Relaxed structures from a DFT study of these cases:
- a 2-atom Cu cluster on α-cristobalite SiO2(101) with 4.9 F per nm²
- a single Cu adatom on α-cristobalite SiO2(101) with 4.9 F per nm²
- a 3-atom Cu cluster on α-cristobalite SiO2(101) with 4.9 F per nm²
- a 4-atom Cu cluster on α-cristobalite SiO2(101) with 4.9 F per nm²
- a 5-atom Cu cluster on α-cristobalite SiO2(101) with 4.9 F per nm²
- a 6-atom Cu cluster on α-cristobalite SiO2(101) with 4.9 F per nm²

They can include metastable forms and reference structures, such as a clean host or a free molecule. Learned potentials proposed many of the starting structures, and made any amorphous part.

A slab (CuF8H8O56Si32, net moment 1 μB), relaxed in r2SCAN+rVV10 with the first 40 atoms held:
105
Lattice="12.8567 0 0 -2.0524 12.6918 0 0 0 26.7" pbc="T T F"
H 7.08 2.814 2
H 3.353 5.987 2
H -0.375 9.16 2
H 8.755 12.333 2
H 1.73 0.184 2.474
H 10.859 3.357 2.474
H 7.132 6.53 2.474
H 3.405 9.703 2.474
O 5.86 1.102 3.332
O 2.133 4.275 3.332
O 11.262 7.448 3.332
O 7.535 10.621 3.332
Si 6.589 2.542 3.355
Si 2.862 5.715 3.355
Si -0.866 8.888 3.355
Si 8.264 12.061 3.355
Si 2.254 0.294 3.843
O 9.267 0.518 3.774
Si 11.383 3.467 3.843
O 5.539 3.691 3.774
Si 7.656 6.64 3.843
O 1.812 6.864 3.774
Si 3.929 9.813 3.843
O 10.941 10.037 3.774
O 0 2.816 3.898
O 9.129 5.989 3.898
O 5.402 9.162 3.898
O 1.675 12.335 3.898
Si 5.232 0.017 4.345
O 2.383 1.84 4.29
Si 1.505 3.19 4.345
O 11.512 5.013 4.29
Si 10.634 6.363 4.345
O 7.785 8.186 4.29
Si 6.907 9.536 4.345
O 4.058 11.359 4.29
O 7.806 2.578 4.414
O 4.078 5.75 4.414
O 0.351 8.923 4.414
O 9.48 12.096 4.414
Si 9.103 1.718 4.846
Si 5.376 4.892 4.847
Si 1.649 8.065 4.845
Si 10.778 11.237 4.846
O 10.408 2.674 4.867
O 6.681 5.846 4.867
O 2.953 9.02 4.867
O -0.774 12.193 4.867
O 5.263 0.649 5.832
O 1.536 3.822 5.833
O 10.668 6.995 5.833
O 6.939 10.167 5.833
O 8.902 1.123 6.331
O 5.175 4.3 6.333
O 1.445 7.472 6.332
O 10.578 10.643 6.332
Si 4.713 0.375 7.324
O 0.244 2.112 7.323
Si 0.988 3.546 7.324
O 9.384 5.283 7.324
Si 10.119 6.722 7.325
O 5.656 8.451 7.321
Si 6.39 9.89 7.324
O 1.92 11.631 7.32
O 3.666 1.529 7.736
O -0.053 4.705 7.739
O 9.073 7.877 7.736
O 5.342 11.045 7.736
Si 9.518 1.275 7.82
Si 5.795 4.448 7.821
Si 2.067 7.631 7.816
Si -1.663 10.797 7.82
O 10.989 0.614 7.882
O 7.268 3.792 7.876
O 3.538 6.97 7.872
O -0.193 10.135 7.883
O 9.667 2.829 8.234
O 5.935 6.001 8.243
O 2.212 9.182 8.235
O -1.516 12.351 8.233
Si 12.495 0.991 8.308
Si 8.774 4.164 8.307
Si 5.044 7.337 8.312
Si 1.313 10.514 8.309
O 5.931 0.414 8.381
O 2.208 3.586 8.38
O 11.337 6.766 8.383
O 7.607 9.936 8.383
O 8.537 0.502 8.834
Si 3.509 2.733 8.803
O 4.824 3.659 8.834
Si -0.219 5.913 8.798
O 1.087 6.856 8.836
Si 8.909 9.084 8.798
O 10.213 10.025 8.837
Si 5.181 12.253 8.796
F 12.527 1.553 9.776
F 8.804 4.725 9.775
F 5.079 7.919 9.773
F 1.344 11.076 9.776
F 3.294 2.136 10.235
F -0.424 5.332 10.239
F 8.698 8.496 10.234
F 4.969 11.667 10.233
Cu 2.979 5.557 10.768

A slab (CuF8H8O56Si32, net moment 1 μB), relaxed in r2SCAN+rVV10 with the first 40 atoms held:
105
Lattice="12.8567 0 0 -2.0524 12.6918 0 0 0 26.7" pbc="T T F"
H 7.08 2.814 2
H 3.353 5.987 2
H -0.375 9.16 2
H 8.755 12.333 2
H 1.73 0.184 2.474
H 10.859 3.357 2.474
H 7.132 6.53 2.474
H 3.405 9.703 2.474
O 5.86 1.102 3.332
O 2.133 4.275 3.332
O 11.262 7.448 3.332
O 7.535 10.621 3.332
Si 6.589 2.542 3.355
Si 2.862 5.715 3.355
Si -0.866 8.888 3.355
Si 8.264 12.061 3.355
Si 2.254 0.294 3.843
O 9.267 0.518 3.774
Si 11.383 3.467 3.843
O 5.539 3.691 3.774
Si 7.656 6.64 3.843
O 1.812 6.864 3.774
Si 3.929 9.813 3.843
O 10.941 10.037 3.774
O 0 2.816 3.898
O 9.129 5.989 3.898
O 5.402 9.162 3.898
O 1.675 12.335 3.898
Si 5.232 0.017 4.345
O 2.383 1.84 4.29
Si 1.505 3.19 4.345
O 11.512 5.013 4.29
Si 10.634 6.363 4.345
O 7.785 8.186 4.29
Si 6.907 9.536 4.345
O 4.058 11.359 4.29
O 7.806 2.578 4.414
O 4.078 5.75 4.414
O 0.351 8.923 4.414
O 9.48 12.096 4.414
Si 9.104 1.718 4.846
Si 5.376 4.891 4.846
Si 1.649 8.064 4.846
Si 10.779 11.238 4.846
O 10.408 2.674 4.867
O 6.68 5.847 4.867
O 2.953 9.02 4.867
O -0.774 12.193 4.866
O 5.263 0.651 5.832
O 1.536 3.824 5.832
O 10.663 6.995 5.833
O 6.937 10.168 5.833
O 8.902 1.123 6.332
O 5.174 4.297 6.332
O 1.447 7.47 6.332
O 10.582 10.638 6.33
Si 4.711 0.381 7.323
O 0.234 2.126 7.323
Si 0.983 3.558 7.323
O 9.372 5.29 7.329
Si 10.112 6.726 7.325
O 5.643 8.463 7.325
Si 6.384 9.898 7.324
O 1.917 11.638 7.323
O 3.665 1.539 7.731
O -0.059 4.719 7.731
O 9.066 7.883 7.734
O 5.339 11.057 7.732
Si 9.515 1.28 7.821
Si 5.788 4.453 7.821
Si 2.063 7.627 7.82
Si -1.66 10.801 7.817
O 10.986 0.619 7.888
O 7.259 3.792 7.885
O 3.532 6.963 7.884
O -0.19 10.14 7.89
O 9.662 2.835 8.232
O 5.936 6.008 8.232
O 2.214 9.182 8.229
O -1.513 12.362 8.21
Si 12.493 0.998 8.305
Si 8.766 4.167 8.311
Si 5.038 7.34 8.309
Si 1.319 10.515 8.309
O 5.926 0.423 8.384
O 2.198 3.595 8.383
O 11.329 6.773 8.383
O 7.598 9.94 8.385
O 8.533 0.511 8.838
Si 3.502 2.743 8.796
O 4.805 3.684 8.837
Si -0.224 5.922 8.797
O 1.079 6.863 8.839
Si 8.902 9.09 8.796
O 10.206 10.033 8.829
Si 5.177 12.262 8.797
F 12.536 1.552 9.777
F 8.798 4.724 9.781
F 5.071 7.898 9.778
F 1.366 11.075 9.779
F 3.289 2.151 10.23
F -0.436 5.33 10.232
F 8.699 8.505 10.235
F 4.964 11.672 10.232
Cu -1.412 11.364 11.258

A slab (CuF8H8O56Si32, net moment 1 μB), relaxed in PBEsol with the first 40 atoms held:
105
Lattice="12.8567 0 0 -2.0524 12.6918 0 0 0 26.7" pbc="T T F"
H 7.08 2.814 2
H 3.353 5.987 2
H -0.375 9.16 2
H 8.755 12.333 2
H 1.73 0.184 2.474
H 10.859 3.357 2.474
H 7.132 6.53 2.474
H 3.405 9.703 2.474
O 5.86 1.102 3.332
O 2.133 4.275 3.332
O 11.262 7.448 3.332
O 7.535 10.621 3.332
Si 6.589 2.542 3.355
Si 2.862 5.715 3.355
Si -0.866 8.888 3.355
Si 8.264 12.061 3.355
Si 2.254 0.294 3.843
O 9.267 0.518 3.774
Si 11.383 3.467 3.843
O 5.539 3.691 3.774
Si 7.656 6.64 3.843
O 1.812 6.864 3.774
Si 3.929 9.813 3.843
O 10.941 10.037 3.774
O 0 2.816 3.898
O 9.129 5.989 3.898
O 5.402 9.162 3.898
O 1.675 12.335 3.898
Si 5.232 0.017 4.345
O 2.383 1.84 4.29
Si 1.505 3.19 4.345
O 11.512 5.013 4.29
Si 10.634 6.363 4.345
O 7.785 8.186 4.29
Si 6.907 9.536 4.345
O 4.058 11.359 4.29
O 7.806 2.578 4.414
O 4.078 5.75 4.414
O 0.351 8.923 4.414
O 9.48 12.096 4.414
Si 9.107 1.718 4.858
O 10.414 2.675 4.883
Si 5.379 4.891 4.859
O 6.687 5.848 4.882
Si 1.652 8.064 4.858
O 2.959 9.021 4.883
Si 10.781 11.237 4.858
O -0.768 12.194 4.882
O 5.261 0.642 5.845
O 1.534 3.814 5.845
O 10.667 6.988 5.845
O 6.938 10.159 5.846
O 8.904 1.129 6.354
O 5.177 4.305 6.356
O 1.446 7.478 6.355
O 10.579 10.648 6.355
Si 4.717 0.384 7.349
Si 0.993 3.552 7.349
Si 10.127 6.729 7.35
Si 6.396 9.896 7.35
O 0.24 2.119 7.372
O 9.385 5.29 7.375
O 5.656 8.455 7.373
O 1.917 11.639 7.37
Si 9.523 1.282 7.85
O 3.669 1.548 7.757
O -0.052 4.721 7.757
Si 2.073 7.638 7.847
O 9.077 7.893 7.754
O 5.345 11.06 7.754
O 10.992 0.602 7.917
O 7.274 3.783 7.909
Si 5.801 4.455 7.851
O 3.542 6.96 7.901
O -0.189 10.125 7.918
Si -1.658 10.805 7.85
O 9.688 2.836 8.278
O 5.956 6.008 8.287
O 2.231 9.191 8.278
O -1.496 12.359 8.277
O 5.938 0.438 8.412
Si 12.495 0.993 8.363
O 2.214 3.609 8.411
Si 8.776 4.166 8.362
O 11.348 6.791 8.413
Si 5.045 7.337 8.369
O 7.615 9.96 8.414
Si 1.314 10.517 8.363
Si 3.514 2.746 8.841
Si -0.213 5.922 8.833
Si 8.915 9.094 8.832
Si 5.185 12.262 8.83
O 8.544 0.516 8.882
O 4.837 3.67 8.883
O 1.096 6.87 8.886
O 10.221 10.039 8.885
F 12.516 1.539 9.845
F 8.795 4.71 9.845
F 5.071 7.905 9.843
F 1.335 11.063 9.844
F 3.293 2.137 10.277
F -0.433 5.337 10.279
F 8.696 8.502 10.275
F 4.966 11.673 10.274
Cu 2.988 5.53 10.834

A slab (CuF8H8O56Si32, net moment 1 μB), relaxed in rev-vdW-DF2 with the first 40 atoms held:
105
Lattice="12.8567 0 0 -2.0524 12.6918 0 0 0 26.7" pbc="T T F"
H 7.08 2.814 2
H 3.353 5.987 2
H -0.375 9.16 2
H 8.755 12.333 2
H 1.73 0.184 2.474
H 10.859 3.357 2.474
H 7.132 6.53 2.474
H 3.405 9.703 2.474
O 5.86 1.102 3.332
O 2.133 4.275 3.332
O 11.262 7.448 3.332
O 7.535 10.621 3.332
Si 6.589 2.542 3.355
Si 2.862 5.715 3.355
Si -0.866 8.888 3.355
Si 8.264 12.061 3.355
Si 2.254 0.294 3.843
O 9.267 0.518 3.774
Si 11.383 3.467 3.843
O 5.539 3.691 3.774
Si 7.656 6.64 3.843
O 1.812 6.864 3.774
Si 3.929 9.813 3.843
O 10.941 10.037 3.774
O 0 2.816 3.898
O 9.129 5.989 3.898
O 5.402 9.162 3.898
O 1.675 12.335 3.898
Si 5.232 0.017 4.345
O 2.383 1.84 4.29
Si 1.505 3.19 4.345
O 11.512 5.013 4.29
Si 10.634 6.363 4.345
O 7.785 8.186 4.29
Si 6.907 9.536 4.345
O 4.058 11.359 4.29
O 7.806 2.578 4.414
O 4.078 5.75 4.414
O 0.351 8.923 4.414
O 9.48 12.096 4.414
Si 9.105 1.715 4.864
O 10.416 2.674 4.892
Si 5.377 4.888 4.865
O 6.688 5.847 4.892
Si 1.65 8.061 4.865
O 2.961 9.02 4.892
Si 10.779 11.234 4.864
O -0.767 12.193 4.892
O 5.265 0.653 5.844
O 1.535 3.826 5.845
O 10.665 6.999 5.844
O 6.939 10.173 5.844
O 8.893 1.111 6.356
O 5.165 4.287 6.358
O 1.437 7.46 6.358
O 10.567 10.631 6.357
Si 4.698 0.374 7.339
O 0.232 2.099 7.336
Si 0.972 3.547 7.341
O 9.371 5.27 7.34
Si 10.103 6.722 7.341
O 5.646 8.436 7.331
Si 6.374 9.89 7.339
O 1.908 11.617 7.333
O 3.633 1.529 7.746
O -0.091 4.705 7.749
O 9.038 7.877 7.748
O 5.307 11.044 7.748
O 10.987 0.575 7.92
Si 9.515 1.258 7.855
O 7.264 3.751 7.911
Si 5.791 4.432 7.856
O 3.537 6.927 7.91
Si 2.065 7.609 7.854
O -0.195 10.095 7.919
Si -1.666 10.78 7.855
Si 12.497 0.979 8.346
O 9.686 2.818 8.279
Si 8.772 4.151 8.347
O 5.96 5.99 8.285
Si 5.046 7.324 8.346
O 2.235 9.168 8.278
Si 1.316 10.498 8.344
O -1.495 12.34 8.276
O 5.906 0.427 8.424
O 2.183 3.6 8.421
O 11.315 6.781 8.42
O 7.583 9.949 8.422
Si 3.485 2.728 8.837
Si -0.242 5.907 8.834
Si 8.885 9.077 8.835
Si 5.156 12.245 8.834
O 8.525 0.493 8.883
O 4.81 3.655 8.884
O 1.075 6.846 8.886
O 10.201 10.017 8.886
F 12.526 1.554 9.823
F 8.797 4.724 9.825
F 5.079 7.919 9.816
F 1.345 11.078 9.819
F 3.266 2.112 10.276
F -0.464 5.305 10.279
F 8.667 8.474 10.279
F 4.939 11.643 10.278
Cu 3.029 5.569 11.374

A slab (Cu2F8H8O56Si32), relaxed in r2SCAN+rVV10 with the first 40 atoms held:
106
Lattice="12.8567 0 0 -2.0524 12.6918 0 0 0 26.7" pbc="T T F"
H 7.08 2.814 2
H 3.353 5.987 2
H -0.375 9.16 2
H 8.755 12.333 2
H 1.73 0.184 2.474
H 10.859 3.357 2.474
H 7.132 6.53 2.474
H 3.405 9.703 2.474
O 5.86 1.102 3.332
O 2.133 4.275 3.332
O 11.262 7.448 3.332
O 7.535 10.621 3.332
Si 6.589 2.542 3.355
Si 2.862 5.715 3.355
Si -0.866 8.888 3.355
Si 8.264 12.061 3.355
Si 2.254 0.294 3.843
O 9.267 0.518 3.774
Si 11.383 3.467 3.843
O 5.539 3.691 3.774
Si 7.656 6.64 3.843
O 1.812 6.864 3.774
Si 3.929 9.813 3.843
O 10.941 10.037 3.774
O 0 2.816 3.898
O 9.129 5.989 3.898
O 5.402 9.162 3.898
O 1.675 12.335 3.898
Si 5.232 0.017 4.345
O 2.383 1.84 4.29
Si 1.505 3.19 4.345
O 11.512 5.013 4.29
Si 10.634 6.363 4.345
O 7.785 8.186 4.29
Si 6.907 9.536 4.345
O 4.058 11.359 4.29
O 7.806 2.578 4.414
O 4.078 5.75 4.414
O 0.351 8.923 4.414
O 9.48 12.096 4.414
Si 9.103 1.719 4.846
Si 5.376 4.891 4.845
Si 1.648 8.064 4.848
Si 10.78 11.24 4.842
O 10.407 2.674 4.867
O 6.68 5.847 4.867
O 2.954 9.018 4.866
O -0.774 12.195 4.866
O 5.257 0.64 5.836
O 1.537 3.825 5.83
O 10.665 6.993 5.833
O 6.943 10.155 5.841
O 8.9 1.125 6.331
O 5.172 4.295 6.329
O 1.441 7.475 6.334
O 10.586 10.647 6.327
Si 4.699 0.366 7.326
O 0.214 2.131 7.306
Si 0.969 3.561 7.318
O 9.343 5.286 7.308
Si 10.109 6.708 7.319
O 5.606 8.453 7.298
Si 6.359 9.881 7.32
O 1.911 11.62 7.331
O 3.656 1.529 7.729
O -0.071 4.722 7.72
O 9.071 7.88 7.729
O 5.331 11.054 7.724
Si 9.508 1.281 7.822
Si 5.775 4.449 7.822
Si 2.044 7.617 7.829
Si -1.663 10.827 7.815
O 10.978 0.618 7.895
O 7.244 3.785 7.899
O 3.515 6.951 7.893
O -0.206 10.151 7.907
O 9.651 2.836 8.234
O 5.926 6.007 8.228
O -1.513 12.382 8.217
Si 12.485 1.012 8.303
Si 8.753 4.167 8.307
Si 5.021 7.334 8.3
O 2.194 9.17 8.25
Si 1.305 10.508 8.333
O 5.916 0.415 8.386
O 2.181 3.581 8.383
O 11.305 6.738 8.395
O 7.549 9.885 8.417
O 8.523 0.506 8.833
Si 3.487 2.733 8.793
O 4.786 3.683 8.832
Si -0.237 5.903 8.819
O 1.076 6.829 8.84
Si 8.902 9.098 8.765
O 10.157 10.092 8.807
Si 5.168 12.256 8.793
F 12.526 1.575 9.769
F 8.799 4.747 9.768
F 5.075 7.909 9.763
F 1.38 11.094 9.79
F 3.282 2.142 10.229
F -0.443 5.251 10.226
F 8.793 8.504 10.239
F 4.964 11.656 10.226
Cu 10.919 8.41 11.042
Cu 0.193 8.632 11.458

A slab (Cu2F8H8O56Si32), relaxed in r2SCAN+rVV10 with the first 40 atoms held:
106
Lattice="12.8567 0 0 -2.0524 12.6918 0 0 0 26.7" pbc="T T F"
H 7.08 2.814 2
H 3.353 5.987 2
H -0.375 9.16 2
H 8.755 12.333 2
H 1.73 0.184 2.474
H 10.859 3.357 2.474
H 7.132 6.53 2.474
H 3.405 9.703 2.474
O 5.86 1.102 3.332
O 2.133 4.275 3.332
O 11.262 7.448 3.332
O 7.535 10.621 3.332
Si 6.589 2.542 3.355
Si 2.862 5.715 3.355
Si -0.866 8.888 3.355
Si 8.264 12.061 3.355
Si 2.254 0.294 3.843
O 9.267 0.518 3.774
Si 11.383 3.467 3.843
O 5.539 3.691 3.774
Si 7.656 6.64 3.843
O 1.812 6.864 3.774
Si 3.929 9.813 3.843
O 10.941 10.037 3.774
O 0 2.816 3.898
O 9.129 5.989 3.898
O 5.402 9.162 3.898
O 1.675 12.335 3.898
Si 5.232 0.017 4.345
O 2.383 1.84 4.29
Si 1.505 3.19 4.345
O 11.512 5.013 4.29
Si 10.634 6.363 4.345
O 7.785 8.186 4.29
Si 6.907 9.536 4.345
O 4.058 11.359 4.29
O 7.806 2.578 4.414
O 4.078 5.75 4.414
O 0.351 8.923 4.414
O 9.48 12.096 4.414
Si 9.103 1.718 4.846
Si 5.377 4.892 4.848
Si 1.647 8.064 4.845
Si 10.778 11.238 4.846
O 10.407 2.675 4.866
O 6.682 5.846 4.865
O 2.953 9.016 4.868
O -0.774 12.191 4.866
O 5.263 0.646 5.833
O 1.541 3.822 5.831
O 10.664 7.003 5.827
O 6.952 10.181 5.826
O 8.904 1.123 6.331
O 5.179 4.306 6.336
O 1.427 7.478 6.34
O 10.578 10.641 6.332
Si 4.729 0.354 7.327
O 0.276 2.091 7.321
Si 1.024 3.521 7.328
Si 10.167 6.721 7.333
O 5.739 8.403 7.28
Si 6.421 9.866 7.317
O 1.953 11.599 7.314
O 9.484 5.261 7.374
Si 9.531 1.25 7.817
O 3.671 1.486 7.762
O 7.311 3.811 7.827
Si 5.819 4.43 7.819
O -0.03 4.671 7.756
O 3.587 6.997 7.785
Si 2.109 7.627 7.796
O 9.105 7.846 7.78
Si -1.652 10.787 7.817
O 5.348 10.988 7.754
O 11.008 0.601 7.855
O -0.18 10.127 7.863
O -1.503 12.337 8.242
Si 12.509 0.977 8.302
O 9.675 2.797 8.26
Si 8.805 4.146 8.317
O 5.942 5.975 8.272
O 11.439 6.814 8.332
Si 5.084 7.33 8.293
O 2.202 9.16 8.268
Si 1.319 10.505 8.308
O 5.96 0.385 8.37
O 2.252 3.568 8.367
O 7.643 9.927 8.369
O 8.564 0.45 8.823
Si 3.542 2.709 8.82
O 4.889 3.584 8.818
Si -0.187 5.891 8.789
Si 8.932 9.075 8.815
O 10.241 10.008 8.842
Si 5.198 12.214 8.797
O 1.187 6.775 8.854
F 5.104 7.983 9.72
F 12.518 1.545 9.767
F 8.793 4.692 9.791
F 1.334 11.081 9.769
F 3.318 2.112 10.248
F -0.452 5.363 10.238
F 4.981 11.651 10.241
F 8.71 8.514 10.259
Cu 2.467 5.997 10.358
Cu 3.945 5.161 11.732

A slab (Cu2F8H8O56Si32), relaxed in r2SCAN+rVV10 with the first 40 atoms held:
106
Lattice="12.8567 0 0 -2.0524 12.6918 0 0 0 26.7" pbc="T T F"
H 7.08 2.814 2
H 3.353 5.987 2
H -0.375 9.16 2
H 8.755 12.333 2
H 1.73 0.184 2.474
H 10.859 3.357 2.474
H 7.132 6.53 2.474
H 3.405 9.703 2.474
O 5.86 1.102 3.332
O 2.133 4.275 3.332
O 11.262 7.448 3.332
O 7.535 10.621 3.332
Si 6.589 2.542 3.355
Si 2.862 5.715 3.355
Si -0.866 8.888 3.355
Si 8.264 12.061 3.355
Si 2.254 0.294 3.843
O 9.267 0.518 3.774
Si 11.383 3.467 3.843
O 5.539 3.691 3.774
Si 7.656 6.64 3.843
O 1.812 6.864 3.774
Si 3.929 9.813 3.843
O 10.941 10.037 3.774
O 0 2.816 3.898
O 9.129 5.989 3.898
O 5.402 9.162 3.898
O 1.675 12.335 3.898
Si 5.232 0.017 4.345
O 2.383 1.84 4.29
Si 1.505 3.19 4.345
O 11.512 5.013 4.29
Si 10.634 6.363 4.345
O 7.785 8.186 4.29
Si 6.907 9.536 4.345
O 4.058 11.359 4.29
O 7.806 2.578 4.414
O 4.078 5.75 4.414
O 0.351 8.923 4.414
O 9.48 12.096 4.414
Si 9.103 1.719 4.845
Si 5.376 4.891 4.846
Si 1.648 8.065 4.845
Si 10.779 11.238 4.848
O 10.408 2.674 4.865
O 6.68 5.846 4.866
O 2.955 9.016 4.867
O -0.775 12.194 4.864
O 5.272 0.669 5.823
O 1.553 3.813 5.833
O 10.659 6.995 5.833
O 6.931 10.158 5.836
O 8.899 1.127 6.33
O 5.165 4.301 6.331
O 1.443 7.478 6.34
O 10.584 10.649 6.335
O 1.895 11.644 7.249
Si 4.694 0.385 7.302
O 0.187 2.164 7.334
Si 0.982 3.568 7.319
O 9.325 5.31 7.315
Si 10.083 6.737 7.317
O 5.613 8.474 7.339
Si 6.37 9.904 7.327
O 3.65 1.545 7.711
O -0.015 4.785 7.678
O 9.063 7.915 7.722
O 5.333 11.075 7.719
Si 9.494 1.296 7.825
Si 5.766 4.457 7.825
Si 2.057 7.675 7.821
Si -1.675 10.829 7.831
O 10.962 0.634 7.912
O 7.235 3.797 7.9
O 3.504 6.981 7.931
O -0.2 10.18 7.91
O 9.646 2.856 8.22
O 5.907 6.014 8.235
O 2.21 9.228 8.216
O -1.533 12.392 8.216
Si 12.47 1.023 8.318
Si 8.743 4.183 8.308
Si 5.024 7.352 8.331
Si 1.311 10.567 8.303
O 5.892 0.413 8.381
O 2.179 3.587 8.398
O 11.292 6.751 8.387
O 7.579 9.944 8.394
O 8.496 0.54 8.834
Si 3.488 2.732 8.794
O 4.781 3.687 8.836
Si -0.251 5.925 8.787
Si 8.896 9.11 8.801
O 10.182 10.072 8.835
Si 5.154 12.27 8.791
O 1.035 6.936 8.869
F 1.433 11.23 9.72
F 12.519 1.574 9.788
F 8.791 4.743 9.775
F 5.074 7.904 9.8
F 3.286 2.128 10.224
F -0.413 5.256 10.192
F 8.691 8.504 10.229
F 4.956 11.671 10.223
Cu 0.518 8.135 10.531
Cu -0.288 9.419 12.099

A slab (Cu2F8H8O56Si32), relaxed in r2SCAN+rVV10 with the first 40 atoms held:
106
Lattice="12.8567 0 0 -2.0524 12.6918 0 0 0 26.7" pbc="T T F"
H 7.08 2.814 2
H 3.353 5.987 2
H -0.375 9.16 2
H 8.755 12.333 2
H 1.73 0.184 2.474
H 10.859 3.357 2.474
H 7.132 6.53 2.474
H 3.405 9.703 2.474
O 5.86 1.102 3.332
O 2.133 4.275 3.332
O 11.262 7.448 3.332
O 7.535 10.621 3.332
Si 6.589 2.542 3.355
Si 2.862 5.715 3.355
Si -0.866 8.888 3.355
Si 8.264 12.061 3.355
Si 2.254 0.294 3.843
O 9.267 0.518 3.774
Si 11.383 3.467 3.843
O 5.539 3.691 3.774
Si 7.656 6.64 3.843
O 1.812 6.864 3.774
Si 3.929 9.813 3.843
O 10.941 10.037 3.774
O 0 2.816 3.898
O 9.129 5.989 3.898
O 5.402 9.162 3.898
O 1.675 12.335 3.898
Si 5.232 0.017 4.345
O 2.383 1.84 4.29
Si 1.505 3.19 4.345
O 11.512 5.013 4.29
Si 10.634 6.363 4.345
O 7.785 8.186 4.29
Si 6.907 9.536 4.345
O 4.058 11.359 4.29
O 7.806 2.578 4.414
O 4.078 5.75 4.414
O 0.351 8.923 4.414
O 9.48 12.096 4.414
Si 9.103 1.719 4.846
Si 5.376 4.891 4.846
Si 1.648 8.063 4.845
Si 10.778 11.238 4.847
O 10.408 2.674 4.865
O 6.68 5.846 4.865
O 2.953 9.018 4.867
O -0.775 12.193 4.865
O 5.264 0.657 5.828
O 1.543 3.819 5.832
O 10.66 6.999 5.83
O 6.939 10.174 5.829
O 8.902 1.128 6.331
O 5.174 4.3 6.332
O 1.451 7.46 6.334
O 10.581 10.646 6.333
Si 4.696 0.407 7.318
O 0.214 2.153 7.344
Si 0.984 3.571 7.323
O 9.361 5.313 7.341
Si 10.098 6.749 7.32
O 5.627 8.484 7.312
Si 6.374 9.916 7.318
O 1.871 11.68 7.312
O 3.67 1.586 7.714
O -0.042 4.764 7.695
O 9.065 7.916 7.722
O 5.335 11.084 7.714
Si 9.505 1.294 7.823
Si 5.785 4.472 7.821
Si 2.083 7.666 7.807
Si -1.675 10.819 7.827
O 10.975 0.632 7.9
O 7.253 3.806 7.893
O 3.537 6.985 7.903
O -0.208 10.154 7.913
O 9.658 2.852 8.223
O 5.942 6.03 8.212
O 2.214 9.228 8.165
O -1.525 12.38 8.216
Si 12.482 1.014 8.319
Si 8.759 4.181 8.317
Si 5.051 7.364 8.318
Si 1.303 10.549 8.307
O 5.906 0.43 8.384
O 2.189 3.62 8.392
O 11.324 6.799 8.374
O 7.583 9.956 8.385
O 8.512 0.536 8.836
Si 3.5 2.772 8.798
O 4.797 3.721 8.844
Si -0.243 5.936 8.777
O 1.073 6.902 8.848
Si 8.891 9.113 8.797
O 10.186 10.065 8.84
Si 5.162 12.276 8.792
F 12.52 1.557 9.792
F 8.798 4.729 9.789
F 5.13 7.925 9.778
F 1.372 11.104 9.772
F 3.29 2.162 10.223
F -0.433 5.327 10.206
F 8.685 8.508 10.225
F 4.96 11.676 10.222
Cu 1.694 7.482 10.754
Cu 2.501 8.31 12.603

A slab (Cu2F8H8O56Si32), relaxed in r2SCAN+rVV10 with the first 40 atoms held:
106
Lattice="12.8567 0 0 -2.0524 12.6918 0 0 0 26.7" pbc="T T F"
H 7.08 2.814 2
H 3.353 5.987 2
H -0.375 9.16 2
H 8.755 12.333 2
H 1.73 0.184 2.474
H 10.859 3.357 2.474
H 7.132 6.53 2.474
H 3.405 9.703 2.474
O 5.86 1.102 3.332
O 2.133 4.275 3.332
O 11.262 7.448 3.332
O 7.535 10.621 3.332
Si 6.589 2.542 3.355
Si 2.862 5.715 3.355
Si -0.866 8.888 3.355
Si 8.264 12.061 3.355
Si 2.254 0.294 3.843
O 9.267 0.518 3.774
Si 11.383 3.467 3.843
O 5.539 3.691 3.774
Si 7.656 6.64 3.843
O 1.812 6.864 3.774
Si 3.929 9.813 3.843
O 10.941 10.037 3.774
O 0 2.816 3.898
O 9.129 5.989 3.898
O 5.402 9.162 3.898
O 1.675 12.335 3.898
Si 5.232 0.017 4.345
O 2.383 1.84 4.29
Si 1.505 3.19 4.345
O 11.512 5.013 4.29
Si 10.634 6.363 4.345
O 7.785 8.186 4.29
Si 6.907 9.536 4.345
O 4.058 11.359 4.29
O 7.806 2.578 4.414
O 4.078 5.75 4.414
O 0.351 8.923 4.414
O 9.48 12.096 4.414
Si 9.103 1.718 4.846
Si 5.375 4.892 4.844
Si 1.649 8.064 4.846
Si 10.778 11.238 4.846
O 10.406 2.675 4.866
O 6.681 5.845 4.866
O 2.953 9.02 4.866
O -0.775 12.193 4.865
O 5.262 0.651 5.83
O 1.541 3.821 5.833
O 10.663 6.984 5.837
O 6.936 10.17 5.832
O 8.902 1.119 6.329
O 5.163 4.304 6.328
O 1.451 7.47 6.332
O 10.583 10.641 6.332
Si 4.721 0.369 7.324
O 0.253 2.107 7.313
Si 0.995 3.542 7.325
Si 10.133 6.721 7.336
O 5.667 8.446 7.318
Si 6.391 9.891 7.325
O 1.926 11.624 7.316
O 9.403 5.278 7.368
O 3.676 1.521 7.747
O -0.051 4.699 7.739
O 9.082 7.871 7.746
Si 9.526 1.248 7.816
O 7.265 3.797 7.828
Si 5.786 4.45 7.812
Si 2.076 7.62 7.817
Si -1.655 10.794 7.819
O 5.335 11.03 7.751
O 11.004 0.607 7.861
O 3.547 6.962 7.873
O -0.186 10.13 7.883
O 9.665 2.807 8.235
O 5.949 6 8.238
O 2.216 9.173 8.236
O -1.505 12.347 8.234
Si 12.506 0.987 8.298
Si 8.764 4.131 8.289
Si 5.053 7.334 8.305
Si 1.322 10.507 8.303
O 5.942 0.404 8.373
O 2.205 3.574 8.389
O 11.357 6.772 8.383
O 7.615 9.934 8.377
O 8.57 0.449 8.827
Si 3.514 2.73 8.805
O 4.803 3.687 8.825
Si -0.204 5.908 8.798
O 1.104 6.841 8.838
Si 8.915 9.086 8.799
O 10.221 10.023 8.836
Si 5.185 12.246 8.81
F 12.525 1.552 9.764
F 8.777 4.684 9.791
F 5.079 7.899 9.771
F 1.356 11.071 9.771
F 3.302 2.146 10.245
F -0.428 5.326 10.235
F 8.702 8.501 10.236
F 4.955 11.642 10.241
Cu 7.602 3.235 10.972
Cu 6.283 1.598 11.553
